Relaxed point defects in BaSr2Sc2CuLiTe2O5 (I-4m2)

Each is one defect in a periodic cell, named by the atoms that it adds and removes. Nearby atoms may have rearranged, and its site needn't be the most stable one. Unless it was free, the lattice is the bulk crystal's, which may come from another functional.

O in place of one Li atom (Ba9Cu9Li8O46Sc18Sr18Te18, charge -1), relaxed in r2SCAN:
126
Lattice="12.5737 0 0 0 12.5737 0 6.2868 6.2868 14.1469" pbc="T T T"
O 12.575 8.469 0.014
Sc 4.2 4.181 1.99
Sc 8.375 4.181 1.989
Sc 12.573 4.172 1.976
Sc 4.186 8.364 1.987
Sc 8.387 8.365 1.987
Sc 12.574 8.385 2
Sc 4.19 12.56 1.979
Sc 8.383 12.56 1.977
Sc 12.573 12.56 1.979
O 4.194 2.083 2.238
O 8.379 2.083 2.237
O 2.101 4.176 2.221
O 10.472 4.179 2.224
O 12.573 6.278 2.226
O 2.093 8.374 2.228
O 6.286 8.368 2.204
O 10.48 8.372 2.227
O 4.192 10.464 2.239
O 8.382 10.465 2.241
O 2.095 12.559 2.22
O 6.286 12.56 2.225
O 10.477 12.557 2.22
O 12.575 2.077 2.27
O 6.287 4.178 2.26
O 4.197 6.273 2.259
O 8.378 6.273 2.256
O 12.574 10.476 2.281
Sr 2.092 2.089 3.708
Sr 6.286 2.087 3.714
Sr 10.481 2.089 3.705
Sr 2.099 6.281 3.715
Sr 6.286 6.284 3.745
Sr 10.476 6.28 3.718
Sr 6.285 10.447 3.72
Sr 2.104 10.454 3.728
Sr 10.471 10.453 3.728
Te 4.19 4.173 5.419
Te 8.383 4.17 5.418
Te 12.574 4.176 5.423
Te 4.234 8.355 5.421
Te 8.341 8.351 5.413
Te 12.573 8.367 5.426
Te 4.167 12.591 5.364
Te 8.403 12.591 5.365
Te 12.573 12.567 5.426
Cu 4.123 10.479 6.945
Cu 8.439 10.471 6.943
Li 10.444 8.35 7.028
Li 14.7 8.352 7.032
Cu 12.569 10.466 7.05
Li 6.283 12.479 6.96
Li 10.469 12.57 7.048
Li 14.673 12.571 7.048
Cu 4.185 14.653 7.046
Cu 8.387 14.652 7.045
Li 6.286 4.148 7.076
Li 10.472 4.177 7.06
Li 14.674 4.177 7.062
Cu 4.22 6.281 7.065
Cu 8.353 6.279 7.061
Cu 12.571 6.271 7.068
Cu 12.572 14.659 7.071
Te 6.28 10.042 8.209
Te 6.286 6.238 8.687
Te 10.474 6.271 8.696
Te 14.672 6.272 8.697
Te 10.452 10.467 8.677
Te 14.686 10.469 8.679
Te 6.288 14.548 8.664
Te 10.468 14.647 8.7
Te 14.676 14.645 8.699
O 6.291 10.995 9.987
Sr 8.366 8.368 10.384
Sr 12.574 8.358 10.382
Sr 16.777 8.366 10.377
Sr 8.307 12.504 10.409
Sr 16.841 12.502 10.413
Sr 12.573 12.558 10.395
Sr 8.363 16.741 10.38
Sr 12.574 16.743 10.39
Sr 16.782 16.744 10.379
O 6.283 8.366 11.83
O 12.574 10.459 11.822
O 8.385 6.276 11.857
O 12.573 6.261 11.856
O 16.761 6.279 11.859
O 10.488 8.363 11.871
O 14.659 8.363 11.873
O 16.734 10.44 11.944
O 10.474 12.552 11.879
O 14.669 12.552 11.881
O 8.374 14.653 11.857
O 12.573 14.652 11.864
O 16.772 14.655 11.858
O 10.473 16.744 11.878
O 14.671 16.745 11.879
O 6.285 16.76 11.883
O 8.412 10.444 11.951
Sc 6.286 6.273 12.107
Sc 10.476 6.27 12.119
Sc 14.669 6.27 12.117
Sc 6.286 10.47 12.077
Sc 10.487 10.463 12.14
Sc 14.66 10.463 12.138
O 6.287 12.603 12.133
Sc 10.463 14.643 12.121
Sc 14.683 14.642 12.12
Sc 6.286 14.672 12.169
O 6.287 6.286 14.12
Ba 8.373 8.392 14.101
Ba 12.574 8.359 14.13
Ba 16.773 8.392 14.108
O 18.857 10.401 14.145
O 10.529 10.464 14.139
O 14.621 10.464 14.138
Ba 8.354 12.541 14.127
Ba 16.793 12.54 14.12
Ba 12.574 12.572 14.14
O 10.467 14.651 14.125
O 14.679 14.654 14.125
Ba 12.572 16.737 14.13
Ba 8.389 16.76 14.134
Ba 16.759 16.76 14.135
O 10.485 18.843 14.122
O 14.66 18.84 14.121

O in place of one Li atom (Ba9Cu9Li8O46Sc18Sr18Te18, charge -3), relaxed in r2SCAN:
126
Lattice="12.5737 0 0 0 12.5737 0 6.2868 6.2868 14.1469" pbc="T T T"
Sc 4.215 4.153 1.979
Sc 8.412 4.156 1.991
Sc 12.59 4.163 1.985
Sc 4.209 8.357 1.995
Sc 8.41 8.363 1.979
Sc 12.576 8.36 1.979
Sc 4.215 12.563 1.981
Sc 8.413 12.552 1.98
Sc 12.588 12.555 1.99
O 4.208 6.227 2.103
O 2.077 8.358 2.093
O 6.33 8.356 2.099
O 4.207 10.487 2.116
O 8.407 2.063 2.222
O 2.114 4.152 2.248
O 6.31 4.153 2.219
O 10.505 4.165 2.228
O 8.411 6.26 2.231
O 8.412 10.46 2.226
O 2.114 12.562 2.248
O 6.313 12.557 2.241
O 4.214 2.071 2.33
O 12.597 2.073 2.274
O 12.583 6.261 2.254
O 10.493 8.356 2.286
O 12.581 10.456 2.258
O 10.501 12.546 2.257
Sr 6.311 2.071 3.749
Sr 10.49 2.072 3.721
Sr 2.11 6.261 3.698
Sr 6.308 6.261 3.709
Sr 10.489 6.275 3.744
Sr 2.109 10.449 3.698
Sr 6.314 10.438 3.712
Sr 2.129 2.077 3.751
Sr 10.482 10.427 3.753
Te 4.2 8.339 4.933
Te 8.413 4.141 5.333
Te 12.587 4.183 5.446
Te 8.293 8.312 5.436
Te 8.398 12.522 5.437
Te 12.592 12.551 5.43
Te 4.238 4.261 5.49
Te 12.645 8.347 5.493
Te 4.219 12.464 5.497
Cu 4.225 14.663 7.017
Cu 8.399 14.667 7.011
Li 14.697 4.231 7.089
Li 6.413 4.296 7.082
Li 10.422 4.262 7.069
Cu 12.582 6.267 7.148
Li 10.427 8.28 7.054
Cu 8.316 10.342 7.064
Cu 12.579 10.451 7.083
Li 6.326 12.541 7.106
Li 10.489 12.543 7.072
Li 14.681 12.52 7.097
Cu 12.603 14.658 7.057
Cu 4.463 6.471 7.16
Li 15.2 8.375 7.178
Cu 6.349 8.465 7.237
Cu 4.325 10.399 7.235
O 4.363 8.44 7.83
Te 10.475 10.447 8.691
Te 6.322 14.682 8.682
Te 10.498 14.665 8.686
Te 14.696 14.659 8.688
Te 14.637 6.219 8.805
Te 10.514 6.266 8.799
Te 14.588 10.534 8.808
Te 6.474 6.222 8.864
Te 6.441 10.604 8.883
Sr 16.833 8.365 10.232
Sr 8.414 8.367 10.392
Sr 12.601 8.353 10.385
Sr 8.437 12.592 10.433
Sr 12.587 12.566 10.418
Sr 16.786 12.561 10.389
Sr 8.429 16.744 10.432
Sr 12.598 16.762 10.407
Sr 16.81 16.78 10.374
O 16.791 14.659 11.821
O 8.424 6.271 11.941
O 12.604 6.269 11.948
O 16.793 6.26 11.925
O 6.336 8.374 11.941
O 10.508 8.371 11.87
O 14.684 8.368 11.918
O 8.424 10.477 11.922
O 12.592 10.466 11.904
O 16.794 10.481 11.895
O 6.313 12.574 11.924
O 10.512 12.555 11.906
O 14.697 12.568 11.905
O 8.407 14.655 11.902
O 12.608 14.659 11.875
O 6.314 16.739 11.932
O 14.701 16.742 11.906
O 10.515 16.75 11.93
Sc 6.315 6.273 12.106
Sc 10.514 6.285 12.129
Sc 14.701 6.274 12.113
Sc 10.507 10.448 12.141
Sc 6.32 10.468 12.117
Sc 14.696 10.459 12.11
Sc 6.296 14.657 12.136
Sc 10.513 14.658 12.144
Sc 14.709 14.659 12.126
Ba 16.787 8.365 14.036
O 10.504 6.345 14.138
Ba 8.388 8.354 14.11
Ba 12.626 8.36 14.113
O 10.5 10.382 14.134
O 6.312 10.463 14.138
O 14.701 10.46 14.129
Ba 16.78 12.53 14.129
Ba 8.42 12.566 14.145
Ba 12.592 12.559 14.143
O 10.504 14.644 14.105
O 14.76 14.649 14.122
O 18.802 14.649 14.131
Ba 8.419 16.744 14.132
Ba 12.586 16.743 14.143
Ba 16.789 16.771 14.117
O 6.305 18.845 14.143
O 14.708 18.837 14.133

O in place of one Li atom (Ba9Cu9Li8O46Sc18Sr18Te18, charge -2, atomic moments summing to 0.7 μB), loosely relaxed in r2SCAN:
126
Lattice="12.5737 0 0 0 12.5737 0 6.2868 6.2868 14.1469" pbc="T T T"
O 4.279 4.166 0.002
O 8.294 4.166 0.002
O 12.573 8.543 0.029
O 12.573 4.105 0.065
Sc 4.205 4.176 1.992
Sc 8.368 4.176 1.992
Sc 12.574 4.169 2.009
Sc 4.186 8.364 1.988
Sc 8.387 8.364 1.988
Sc 12.573 8.399 2.003
Sc 4.191 12.559 1.973
Sc 8.382 12.559 1.973
Sc 12.573 12.556 1.986
O 4.199 2.079 2.235
O 8.374 2.079 2.234
O 2.108 4.172 2.24
O 10.464 4.174 2.239
O 4.197 6.267 2.234
O 8.378 6.267 2.233
O 12.573 6.287 2.231
O 2.091 8.377 2.207
O 6.286 8.368 2.193
O 10.482 8.377 2.209
O 4.194 10.466 2.235
O 8.378 10.466 2.236
O 2.097 12.555 2.216
O 6.286 12.557 2.216
O 10.476 12.554 2.216
O 12.574 2.067 2.292
O 6.286 4.174 2.284
O 12.574 10.481 2.317
Sr 2.098 2.081 3.705
Sr 6.286 2.081 3.713
Sr 10.475 2.081 3.703
Sr 2.091 6.279 3.706
Sr 6.286 6.285 3.736
Sr 10.481 6.28 3.707
Sr 6.286 10.437 3.746
Sr 2.106 10.457 3.726
Sr 10.467 10.457 3.725
Te 4.169 8.301 5.326
Te 8.401 8.3 5.327
Te 4.163 12.608 5.346
Te 8.41 12.607 5.343
Te 4.191 4.167 5.421
Te 8.382 4.168 5.42
Te 12.573 4.177 5.435
Te 12.572 8.363 5.431
Te 12.574 12.568 5.435
Cu 4.085 10.46 6.831
Cu 8.483 10.46 6.833
Cu 4.228 6.286 7.046
Cu 8.345 6.285 7.046
Li 10.433 8.353 7.021
Li 14.712 8.354 7.02
Li 6.286 12.444 6.986
Li 10.459 12.572 7.045
Li 14.686 12.571 7.045
Li 6.286 4.149 7.08
Li 10.469 4.18 7.068
Li 14.677 4.181 7.07
Cu 12.573 6.278 7.087
Cu 12.571 10.465 7.057
Cu 4.189 14.649 7.053
Cu 8.382 14.65 7.052
Cu 12.573 14.658 7.086
Te 6.284 9.997 7.981
Te 6.285 6.239 8.686
Te 10.455 6.285 8.692
Te 14.691 6.289 8.692
Te 10.44 10.469 8.666
Te 14.706 10.47 8.665
Te 6.287 14.548 8.669
Te 10.461 14.644 8.702
Te 14.685 14.643 8.705
O 6.285 10.949 10.19
Sr 8.297 8.443 10.363
Sr 12.573 8.374 10.375
Sr 16.849 8.444 10.361
Sr 8.252 12.45 10.42
Sr 16.893 12.45 10.422
Sr 12.573 12.555 10.39
Sr 8.362 16.744 10.387
Sr 12.573 16.748 10.394
Sr 16.783 16.745 10.387
O 8.381 6.288 11.848
O 12.573 6.271 11.848
O 16.764 6.289 11.849
O 12.573 10.462 11.812
O 6.285 8.353 11.904
O 10.484 8.369 11.862
O 14.66 8.369 11.862
O 10.48 12.552 11.883
O 14.664 12.552 11.883
O 8.372 14.657 11.858
O 12.573 14.655 11.858
O 16.774 14.658 11.859
O 6.284 16.767 11.868
O 10.474 16.75 11.873
O 14.67 16.75 11.873
O 8.432 10.44 12.034
O 16.713 10.439 12.035
Sc 6.286 6.273 12.116
Sc 10.466 6.284 12.104
Sc 14.679 6.284 12.104
Sc 6.286 10.479 12.117
Sc 10.455 14.639 12.113
Sc 14.69 14.639 12.113
Sc 10.492 10.463 12.151
Sc 14.654 10.463 12.151
Sc 6.286 14.679 12.189
O 6.286 12.638 12.259
O 10.484 6.272 14.114
O 14.662 6.271 14.114
Ba 8.363 8.4 14.099
Ba 12.574 8.35 14.12
Ba 16.782 8.4 14.1
Ba 8.351 12.536 14.128
Ba 16.795 12.535 14.127
Ba 12.573 12.58 14.141
O 10.474 14.659 14.12
O 14.672 14.66 14.12
Ba 12.573 16.738 14.127
Ba 8.395 16.759 14.13
Ba 16.752 16.759 14.132
O 6.286 18.83 14.131

O in place of one Ba atom (Ba8Cu9Li9O46Sc18Sr18Te18, charge -2), relaxed in r2SCAN:
126
Lattice="12.5737 0 0 0 12.5737 0 6.2868 6.2868 14.1469" pbc="T T T"
Ba 2.107 2.086 0.026
Ba 6.3 2.125 0.023
Ba 10.472 2.099 0.015
O 4.123 3.861 0.034
O 8.512 4.065 0.009
O 12.568 4.2 0.015
Ba 10.399 6.286 0.015
O 12.567 8.367 0.017
O 8.511 8.501 0.007
O 4.118 8.714 0.034
Ba 6.299 10.442 0.027
Ba 2.107 10.483 0.027
Ba 10.473 10.468 0.015
O 4.2 12.572 0.019
O 8.411 12.572 0.011
O 12.568 12.572 0.012
Ba 2.041 6.285 0.077
Sc 4.228 4.196 1.965
Sc 8.354 4.215 1.975
Sc 12.567 4.186 2.023
Sc 4.227 8.373 1.963
Sc 8.354 8.35 1.975
Sc 12.566 8.38 2.024
Sc 4.204 12.57 2.03
Sc 8.387 12.57 2.016
Sc 12.574 12.571 2.018
O 8.394 2.088 2.293
O 12.573 2.093 2.286
O 6.293 4.115 2.312
O 2.093 4.183 2.262
O 10.483 4.182 2.277
O 4.129 6.284 2.28
O 8.444 6.282 2.313
O 12.579 6.283 2.293
O 2.092 8.384 2.262
O 6.292 8.448 2.308
O 10.482 8.384 2.281
O 8.394 10.478 2.292
O 12.572 10.476 2.285
O 2.095 12.571 2.256
O 6.299 12.571 2.263
O 10.484 12.57 2.274
O 4.194 2.073 2.356
O 4.193 10.494 2.359
Sr 6.279 6.282 3.588
Sr 2.113 2.106 3.741
Sr 10.467 2.104 3.742
Sr 2.111 6.284 3.749
Sr 10.481 6.282 3.747
Sr 2.112 10.462 3.742
Sr 10.466 10.465 3.743
Sr 6.296 2.092 3.766
Sr 6.296 10.476 3.763
Te 4.205 4.213 5.449
Te 8.377 4.206 5.446
Te 12.581 4.197 5.44
Te 8.375 8.356 5.443
Te 12.583 8.374 5.442
Te 4.199 12.57 5.449
Te 12.585 12.572 5.427
Te 4.207 8.354 5.45
Te 8.386 12.571 5.45
Cu 4.195 10.463 7.047
Cu 4.195 14.678 7.048
Li 6.296 4.219 7.072
Li 10.478 4.194 7.066
Li 14.683 4.203 7.067
Cu 4.21 6.283 7.107
Cu 8.389 6.284 7.094
Cu 12.581 6.286 7.084
Li 6.296 8.346 7.075
Li 10.478 8.372 7.065
Li 14.685 8.364 7.067
Cu 8.401 10.454 7.058
Cu 12.581 10.473 7.059
Li 6.29 12.57 7.078
Li 10.495 12.57 7.071
Li 14.676 12.57 7.068
Cu 8.404 14.685 7.064
Cu 12.581 14.67 7.057
Te 6.307 6.278 8.746
Te 10.488 6.282 8.71
Te 14.678 6.283 8.715
Te 6.287 10.454 8.69
Te 10.491 10.469 8.672
Te 14.69 10.46 8.681
Te 6.287 14.687 8.689
Te 10.494 14.669 8.676
Te 14.688 14.677 8.679
Sr 8.283 12.571 10.33
Sr 8.415 8.406 10.438
Sr 12.583 8.38 10.406
Sr 16.769 8.392 10.434
Sr 12.723 12.57 10.42
Sr 16.783 12.572 10.4
Sr 8.419 16.734 10.44
Sr 12.584 16.762 10.402
Sr 16.768 16.75 10.435
O 10.491 12.576 11.352
O 12.593 10.433 11.806
O 14.771 12.571 11.844
O 12.594 14.715 11.798
O 8.398 6.285 11.892
O 12.587 6.284 11.883
O 16.782 6.285 11.88
O 6.314 8.387 11.913
O 10.492 8.377 11.87
O 14.684 8.376 11.891
O 8.411 10.525 11.883
O 16.784 10.468 11.873
O 6.274 12.571 11.884
O 8.411 14.619 11.889
O 16.784 14.678 11.871
O 6.314 16.755 11.911
O 10.494 16.765 11.87
O 14.684 16.767 11.891
Sc 6.302 6.284 12.157
Sc 10.499 6.284 12.162
Sc 14.674 6.285 12.157
Sc 6.297 10.482 12.162
Sc 10.537 10.483 12.223
Sc 14.647 10.5 12.193
Sc 14.647 14.643 12.191
Sc 6.296 14.662 12.164
Sc 10.539 14.66 12.224
O 10.604 12.569 12.838

O in place of one Ba atom (Ba8Cu9Li9O46Sc18Sr18Te18, charge -4), relaxed in r2SCAN:
126
Lattice="12.5737 0 0 0 12.5737 0 6.2868 6.2868 14.1469" pbc="T T T"
O 12.494 4.176 0.019
O 12.492 8.389 0.02
O 8.549 8.481 -0.001
O 4.201 12.565 0.038
O 4.186 3.691 0.075
Ba 1.842 6.283 0.101
O 4.187 8.892 0.075
Sc 4.233 4.23 1.939
Sc 4.234 8.336 1.934
Sc 8.347 4.209 1.964
Sc 12.548 4.167 2.025
Sc 8.349 8.356 1.964
Sc 12.546 8.399 2.025
Sc 4.201 12.569 2.037
Sc 8.378 12.571 1.982
Sc 12.581 12.571 1.987
O 2.08 4.184 2.238
O 2.08 8.382 2.233
O 8.397 2.087 2.279
O 12.56 2.087 2.295
O 6.298 4.124 2.316
O 10.472 4.175 2.299
O 8.456 6.283 2.297
O 12.542 6.283 2.293
O 6.299 8.442 2.314
O 10.471 8.391 2.302
O 8.398 10.481 2.276
O 12.561 10.48 2.293
O 2.089 12.568 2.259
O 6.301 12.568 2.256
O 10.481 12.571 2.267
O 4.19 2.068 2.411
O 4.145 6.282 2.449
O 4.192 10.498 2.417
Sr 6.287 6.285 3.607
Sr 2.118 2.109 3.719
Sr 6.284 2.094 3.734
Sr 10.457 2.093 3.727
Sr 2.108 6.285 3.738
Sr 10.471 6.283 3.736
Sr 2.118 10.455 3.721
Sr 6.286 10.469 3.737
Sr 10.458 10.476 3.726
Te 8.362 4.218 5.409
Te 12.592 4.206 5.401
Te 8.364 8.349 5.41
Te 12.593 8.361 5.403
Te 8.37 12.573 5.41
Te 12.601 12.571 5.394
Te 4.208 4.208 5.481
Te 4.207 8.355 5.484
Te 4.206 12.57 5.464
Li 10.475 4.226 7.012
Li 10.476 8.344 7.013
Cu 8.401 10.452 7.005
Cu 12.592 10.464 7.008
Li 10.491 12.572 7.027
Cu 8.4 14.693 7.007
Cu 12.592 14.679 7.006
Li 6.31 4.221 7.089
Li 14.668 4.217 7.07
Cu 8.392 6.285 7.078
Cu 12.573 6.284 7.066
Li 6.311 8.344 7.09
Li 14.669 8.351 7.071
Cu 4.21 10.459 7.062
Li 6.304 12.571 7.081
Li 14.674 12.569 7.061
Cu 4.21 14.68 7.061
Cu 4.208 6.284 7.155
Te 10.495 10.441 8.57
Te 10.495 14.703 8.569
Te 10.487 6.286 8.682
Te 14.644 6.285 8.736
Te 6.319 10.456 8.695
Te 14.685 10.454 8.67
Te 6.316 14.683 8.696
Te 14.685 14.685 8.667
Te 6.335 6.282 8.76
Sr 8.363 12.573 10.335
Sr 12.696 12.572 10.315
Sr 16.769 8.388 10.423
Sr 16.792 12.57 10.399
Sr 16.769 16.753 10.423
Sr 12.503 8.437 10.46
Sr 8.506 8.464 10.498
Sr 8.503 16.674 10.498
Sr 12.51 16.703 10.46
O 10.538 12.578 11.1
O 16.787 6.286 11.844
O 16.787 10.449 11.834
O 14.802 12.57 11.822
O 16.784 14.691 11.832
O 10.502 16.822 11.846
O 8.386 6.28 11.895
O 12.609 6.281 11.893
O 10.501 8.302 11.851
O 6.329 8.395 11.893
O 14.675 8.387 11.88
O 12.601 10.5 11.854
O 6.231 12.57 11.902
O 12.602 14.644 11.851
O 6.323 16.746 11.895
O 14.682 16.753 11.882
O 8.416 10.591 11.988
O 8.409 14.556 11.989
Sc 6.323 6.284 12.134
Sc 14.666 6.284 12.127
Sc 10.501 6.278 12.163
Sc 6.296 10.485 12.163
Sc 14.642 10.519 12.178
Sc 14.642 14.623 12.178
Sc 6.292 14.657 12.164
Sc 10.587 10.961 12.401
Sc 10.583 14.204 12.394
O 10.503 12.582 13.582
O 14.737 6.285 14.132
O 18.824 6.285 14.137
Ba 8.456 8.402 14.106
Ba 12.537 8.42 14.101
Ba 16.75 8.384 14.136
O 14.833 10.371 14.145
Ba 16.677 12.57 14.137
Ba 8.451 16.741 14.106
Ba 12.548 16.725 14.099
Ba 16.751 16.757 14.135

O in place of one Ba atom (Ba8Cu9Li9O46Sc18Sr18Te18, charge -3, atomic moments summing to 0.9 μB), relaxed in r2SCAN:
126
Lattice="12.5737 0 0 0 12.5737 0 6.2868 6.2868 14.1469" pbc="T T T"
Ba 10.47 2.102 0.003
O 8.526 4.076 0.004
O 12.54 4.195 0.018
Ba 10.402 6.285 0.003
O 12.538 8.375 0.02
O 8.523 8.492 0.004
Ba 10.469 10.466 0
O 4.205 12.57 0.026
O 8.419 12.572 -0.001
O 12.559 12.571 0
O 4.144 3.783 0.057
Ba 1.975 6.287 0.079
O 4.146 8.787 0.058
Sc 4.226 4.202 1.959
Sc 8.349 4.212 1.971
Sc 12.558 4.179 2.023
Sc 4.228 8.366 1.959
Sc 8.348 8.356 1.971
Sc 12.558 8.389 2.025
Sc 4.202 12.569 2.031
Sc 8.379 12.57 1.999
Sc 12.58 12.571 2.001
O 8.389 2.087 2.289
O 12.566 2.091 2.293
O 6.292 4.116 2.313
O 2.084 4.185 2.254
O 10.476 4.182 2.29
O 4.129 6.284 2.321
O 8.444 6.284 2.301
O 12.566 6.284 2.293
O 2.085 8.385 2.254
O 6.293 8.447 2.316
O 10.476 8.387 2.289
O 8.394 10.481 2.287
O 12.566 10.479 2.293
O 2.093 12.569 2.259
O 6.298 12.574 2.26
O 10.482 12.57 2.268
O 4.195 2.069 2.381
O 4.191 10.498 2.384
Sr 6.274 6.282 3.586
Sr 2.119 2.11 3.729
Sr 10.458 2.101 3.738
Sr 2.112 6.286 3.739
Sr 10.473 6.286 3.741
Sr 2.117 10.458 3.735
Sr 6.288 10.475 3.75
Sr 10.458 10.467 3.741
Sr 6.287 2.095 3.76
Te 8.366 4.213 5.429
Te 12.589 4.203 5.424
Te 8.368 8.351 5.428
Te 12.588 8.366 5.42
Te 8.381 12.572 5.435
Te 12.596 12.568 5.411
Te 4.206 4.215 5.46
Te 4.206 8.35 5.459
Te 4.202 12.57 5.455
Li 10.475 4.209 7.042
Li 10.476 8.358 7.041
Cu 8.402 10.452 7.037
Cu 12.587 10.467 7.035
Cu 8.403 14.691 7.04
Cu 12.585 14.672 7.036
Li 6.301 4.222 7.081
Li 14.677 4.208 7.068
Cu 4.213 6.282 7.131
Cu 8.391 6.285 7.088
Cu 12.575 6.286 7.078
Li 6.301 8.341 7.082
Li 14.677 8.358 7.067
Cu 4.202 10.459 7.051
Li 6.296 12.57 7.082
Li 10.495 12.573 7.053
Li 14.676 12.569 7.067
Cu 4.203 14.679 7.053
Te 10.495 10.458 8.622
Te 10.494 14.686 8.63
Te 10.484 6.283 8.702
Te 14.665 6.282 8.724
Te 6.301 10.45 8.692
Te 14.685 10.461 8.675
Te 6.304 14.685 8.693
Te 14.684 14.677 8.674
Te 6.323 6.281 8.757
Sr 8.317 12.571 10.341
Sr 12.54 8.409 10.437
Sr 16.771 8.392 10.426
Sr 12.698 12.572 10.39
Sr 16.784 12.571 10.403
Sr 12.539 16.73 10.424
Sr 16.767 16.749 10.431
Sr 8.467 8.441 10.465
Sr 8.472 16.699 10.472
O 10.494 12.574 11.18
O 12.601 10.455 11.822
O 14.783 12.571 11.839
O 12.601 14.693 11.819
O 8.397 6.286 11.89
O 12.594 6.28 11.883
O 16.784 6.285 11.863
O 6.322 8.389 11.903
O 10.496 8.368 11.877
O 14.683 8.38 11.883
O 8.408 10.542 11.934
O 16.784 10.459 11.852
O 6.256 12.571 11.897
O 8.406 14.6 11.939
O 16.783 14.684 11.855
O 6.321 16.751 11.904
O 10.503 16.772 11.878
O 14.678 16.762 11.884
Sc 6.313 6.284 12.144
Sc 14.668 6.285 12.143
Sc 10.501 6.284 12.159
Sc 6.296 10.483 12.165
Sc 14.646 10.507 12.185
Sc 14.646 14.634 12.183
Sc 6.294 14.659 12.166
Sc 10.565 10.701 12.289
Sc 10.563 14.445 12.289
O 10.618 12.572 13.239
Ba 8.425 8.386 14.139
Ba 12.553 8.424 14.122
Ba 12.553 16.719 14.137
Ba 8.427 16.755 14.133

O in place of one Sr atom (Ba9Cu9Li9O46Sc18Sr17Te18, charge -2), loosely relaxed in r2SCAN:
126
Lattice="12.5737 0 0 0 12.5737 0 6.2868 6.2868 14.1469" pbc="T T T"
O 4.202 0.034 0.017
O 4.143 4.075 0.012
O 4.204 8.418 0.035
O 12.481 8.372 0.033
Sc 4.203 4.168 1.986
Sc 8.396 4.173 1.976
Sc 12.593 4.176 1.988
Sc 4.215 8.362 1.989
Sc 8.396 8.368 1.974
Sc 12.571 8.364 2.013
Sc 4.208 12.564 2.005
Sc 8.391 12.552 1.986
Sc 12.593 12.552 1.98
O 6.3 4.157 2.223
O 8.413 6.272 2.236
O 2.099 8.369 2.247
O 10.494 12.555 2.243
O 4.202 2.076 2.315
O 8.399 2.072 2.277
O 12.589 2.077 2.269
O 2.105 4.167 2.275
O 10.499 4.171 2.258
O 4.191 6.263 2.263
O 12.583 6.269 2.303
O 6.31 8.378 2.255
O 10.483 8.367 2.3
O 4.199 10.469 2.282
O 8.401 10.462 2.268
O 12.588 10.462 2.286
O 2.109 12.558 2.262
O 6.3 12.557 2.267
Sr 2.114 2.074 3.723
Sr 6.298 2.071 3.722
Sr 10.49 2.073 3.703
Sr 2.113 6.277 3.724
Sr 6.295 6.278 3.66
Sr 10.488 6.278 3.715
Sr 2.116 10.455 3.724
Sr 6.292 10.455 3.717
Sr 10.49 10.458 3.709
Te 8.35 4.236 5.35
Te 4.218 4.186 5.435
Te 12.61 4.196 5.426
Te 4.206 8.364 5.447
Te 8.366 12.501 5.387
Te 12.616 12.525 5.424
Te 8.397 8.366 5.454
Te 12.587 8.374 5.461
Te 4.199 12.544 5.462
Li 10.435 4.38 6.942
Cu 8.365 14.671 6.913
Li 10.477 12.316 6.97
Cu 12.899 14.648 6.952
Li 6.312 4.191 7.065
Li 14.725 4.17 7.106
Cu 4.205 6.273 7.095
Cu 8.389 6.287 7.08
Cu 12.589 6.277 7.088
Li 6.297 8.374 7.09
Li 10.488 8.402 7.123
Li 14.695 8.394 7.113
Cu 4.181 10.442 7.144
Cu 8.434 10.429 7.15
Cu 12.602 10.454 7.134
Li 6.309 12.534 7.069
Li 14.682 12.526 7.135
Cu 4.234 14.667 7.095
Te 10.598 14.638 8.144
Te 10.489 6.248 8.734
Te 6.318 6.26 8.719
Te 14.673 6.265 8.722
Te 6.319 10.477 8.731
Te 14.736 14.636 8.746
Te 6.406 14.651 8.677
Te 10.526 10.499 8.785
Te 14.668 10.476 8.767
O 10.073 14.705 10.059
Sr 8.406 8.373 10.418
Sr 12.593 8.387 10.448
Sr 16.783 8.367 10.41
Sr 16.777 12.552 10.437
Sr 12.547 16.673 10.444
Sr 16.789 16.745 10.403
Sr 8.497 12.647 10.46
Sr 8.465 16.661 10.462
O 16.785 14.678 11.825
O 8.4 6.264 11.879
O 12.59 6.264 11.861
O 16.79 6.264 11.876
O 14.713 8.347 11.879
O 6.311 8.358 11.903
O 10.47 8.355 11.871
O 16.803 10.434 11.86
O 8.393 10.45 11.856
O 6.303 12.564 11.892
O 6.297 16.746 11.892
O 14.698 16.756 11.861
O 10.495 16.791 12
Sc 6.317 6.258 12.137
Sc 14.682 6.261 12.126
O 12.594 10.326 12.115
Sc 6.32 10.471 12.129
Sc 10.521 10.483 12.145
Sc 14.659 10.49 12.121
O 14.829 12.552 12.123
Sc 10.535 14.609 12.11
Sc 14.665 14.618 12.124
O 8.338 14.675 12.11
O 12.606 14.77 12.096
Sc 10.493 6.279 12.163
O 10.373 12.537 12.191
Sc 6.283 14.654 12.187
Ba 12.585 12.558 13.927
Ba 8.406 8.376 14.121
Ba 12.594 8.393 14.13
Ba 16.774 8.375 14.096
O 14.753 10.391 14.142
O 6.308 10.459 14.14
Ba 16.751 12.542 14.128
Ba 8.429 12.583 14.13
O 14.757 14.715 14.141
Ba 8.436 16.702 14.114
Ba 12.566 16.714 14.114
Ba 16.761 16.749 14.118
O 6.305 18.836 14.137
O 14.689 18.841 14.135
